Relaxed structures: P63/mmc LaSeF(10-14) on Fm-3m CaSe(100)

1 cell of LaSeF(10-14) on 4 of CaSe(100), with [1-210] along [011]; the film is strained by +0.2% and −0.4% in the plane and +0.2% along its normal. The learned potential PET-MAD placed the film on the substrate, for up to three pairs of terminations. DFT then relaxed up to 6 Å on each side of the interface, with the rest of the substrate held and the rest of the film rigid, and the same atoms of each slab alone.

The interface (28 Ca, 22 F, 22 La and 50 Se atoms), relaxed in r2SCAN+rVV10:
122
Lattice="4.1864 0 0 0 16.7454 0 0 0 53.76" pbc="T T F"
Se 2.094 2.092 6.835
Se 2.094 6.279 6.835
Se 2.094 10.465 6.835
Se 2.094 14.651 6.835
Ca 0.001 -0.001 6.946
Ca 0.001 4.185 6.946
Ca 0.001 8.372 6.946
Ca 0.001 12.558 6.946
Se 4.185 -0.001 9.841
Ca 2.094 2.093 9.8
Se 4.185 4.186 9.841
Ca 2.094 6.279 9.8
Se 4.185 8.372 9.841
Ca 2.094 10.466 9.8
Se 4.185 12.559 9.841
Ca 2.094 14.652 9.8
Ca 0 0 12.779
Se 2.093 2.093 12.779
Ca 0 4.186 12.779
Se 2.093 6.279 12.779
Ca 0 8.373 12.779
Se 2.093 10.466 12.779
Ca 0 12.559 12.779
Se 2.093 14.652 12.779
Se 0 0 15.739
Ca 2.093 2.093 15.739
Se 0 4.186 15.739
Ca 2.093 6.279 15.739
Se 0 8.373 15.739
Ca 2.093 10.466 15.739
Se 0 12.559 15.739
Ca 2.093 14.652 15.739
Ca 0 0 18.699
Se 2.093 2.093 18.699
Ca 0 4.186 18.699
Se 2.093 6.279 18.699
Ca 0 8.373 18.699
Se 2.093 10.466 18.699
Ca 0 12.559 18.699
Se 2.093 14.652 18.699
Se 0.002 4.165 21.514
Ca 2.095 2.059 21.62
Ca 2.095 6.35 21.648
Se 0.001 12.591 21.637
Se 0.001 8.382 21.685
Ca 2.094 10.413 21.674
Ca 2.095 14.651 21.706
Se 0.001 16.701 21.827
Ca 0.005 4.345 24.281
Se 2.096 2.142 24.515
Ca 0.003 12.411 24.48
Se 2.097 6.262 24.579
Se 2.095 10.501 24.58
Ca 0.002 8.43 25.027
Se 2.095 14.472 25.016
Ca 0.001 16.732 25.002
F 0.013 4.111 26.506
La 2.108 3.248 27.299
Se 2.12 0.318 27.628
Se 2.118 8.491 27.586
F 2.114 5.453 28.037
La 2.115 13.916 28.202
F 0.023 14.974 28.45
La 0.023 6.622 28.752
Se 0.023 11.904 29.13
Se 0.019 3.395 29.491
La 0.023 0.313 29.947
F 0.024 8.711 29.946
La 2.117 9.761 30.362
F 2.115 1.359 30.591
Se 2.116 6.592 31.116
Se 2.116 14.972 31.068
F 2.116 11.875 31.618
La 2.115 3.483 31.807
La 0.023 12.879 32.297
F 0.022 4.55 32.355
Se 0.022 1.429 32.901
Se 0.022 9.801 32.901
La 0.022 6.675 33.498
F 0.022 15.048 33.498
F 2.116 7.735 34.094
La 2.116 16.108 34.094
Se 2.116 4.609 34.691
Se 2.116 12.982 34.691
F 2.116 1.483 35.287
La 2.116 9.855 35.287
La 0.022 2.543 35.884
F 0.022 10.916 35.884
Se 0.022 7.789 36.48
Se 0.022 16.162 36.48
F 0.022 4.663 37.077
La 0.022 13.036 37.077
La 2.116 5.723 37.673
F 2.116 14.096 37.673
Se 2.116 2.597 38.27
Se 2.116 10.97 38.27
F 2.116 7.844 38.866
La 2.116 16.216 38.866
F 0.022 0.531 39.463
La 0.022 8.904 39.463
Se 0.022 5.777 40.059
Se 0.022 14.15 40.059
La 0.022 2.651 40.656
F 0.022 11.024 40.656
La 2.118 12.041 41.23
F 2.115 3.651 41.285
Se 2.111 0.527 41.853
Se 2.115 9.014 41.889
F 2.117 14.145 42.426
La 2.118 5.867 42.506
F 0.026 6.894 42.9
La 0.025 15.165 43.133
Se 0.02 3.693 43.681
Se 0.021 12.094 43.657
F 0.022 0.659 44.428
La 0.024 8.788 44.398
La 2.114 1.727 44.469
Se 2.119 6.941 45.251
F 2.108 10.138 45.416
Se 2.114 15.322 45.377
La 2.112 12.432 45.867
F 0.021 12.271 46.947

The strained slab of P63/mmc LaSeF(10-14) alone (22 F, 22 La and 22 Se atoms), relaxed in r2SCAN+rVV10:
66
Lattice="4.1864 0 0 0 16.7454 0 0 0 34.56" pbc="T T F"
F 0.021 3.321 6.819
La 2.115 3.129 7.897
Se 2.115 0.233 8.394
F 2.114 5.401 8.367
Se 2.116 8.56 8.477
La 2.115 13.876 9.304
F 0.022 14.925 9.328
La 0.022 6.729 9.412
Se 0.021 3.468 10.11
Se 0.021 11.876 10.056
La 0.021 0.379 10.655
F 0.022 8.664 10.839
La 2.115 9.7 11.214
F 2.115 1.419 11.33
Se 2.115 6.545 11.876
Se 2.115 15.023 11.933
La 2.115 3.515 12.539
F 2.115 11.888 12.459
F 0.022 4.534 13.128
La 0.022 12.858 13.145
Se 0.021 1.428 13.7
Se 0.021 9.801 13.7
La 0.021 6.674 14.297
F 0.021 15.047 14.297
F 2.115 7.734 14.893
La 2.115 16.107 14.893
Se 2.115 4.608 15.49
Se 2.115 12.981 15.49
F 2.115 1.482 16.086
La 2.115 9.855 16.086
La 0.021 2.542 16.683
F 0.021 10.915 16.683
Se 0.021 7.789 17.279
Se 0.021 16.161 17.279
F 0.021 4.662 17.876
La 0.021 13.035 17.876
La 2.115 5.723 18.472
F 2.115 14.095 18.472
Se 2.115 2.596 19.069
Se 2.115 10.969 19.069
F 2.115 7.843 19.665
La 2.115 16.216 19.665
F 0.021 0.53 20.262
La 0.021 8.903 20.262
Se 0.021 5.777 20.858
Se 0.021 14.15 20.858
La 0.021 2.651 21.455
F 0.021 11.023 21.455
La 2.117 12.04 22.029
F 2.115 3.651 22.084
Se 2.11 0.526 22.652
Se 2.114 9.013 22.688
F 2.116 14.144 23.225
La 2.117 5.866 23.305
F 0.025 6.894 23.699
La 0.024 15.165 23.932
Se 0.019 3.693 24.48
Se 0.02 12.093 24.455
F 0.021 0.659 25.227
La 0.023 8.787 25.197
La 2.113 1.726 25.267
Se 2.118 6.94 26.05
F 2.107 10.137 26.215
Se 2.113 15.322 26.176
La 2.111 12.431 26.666
F 0.02 12.27 27.746
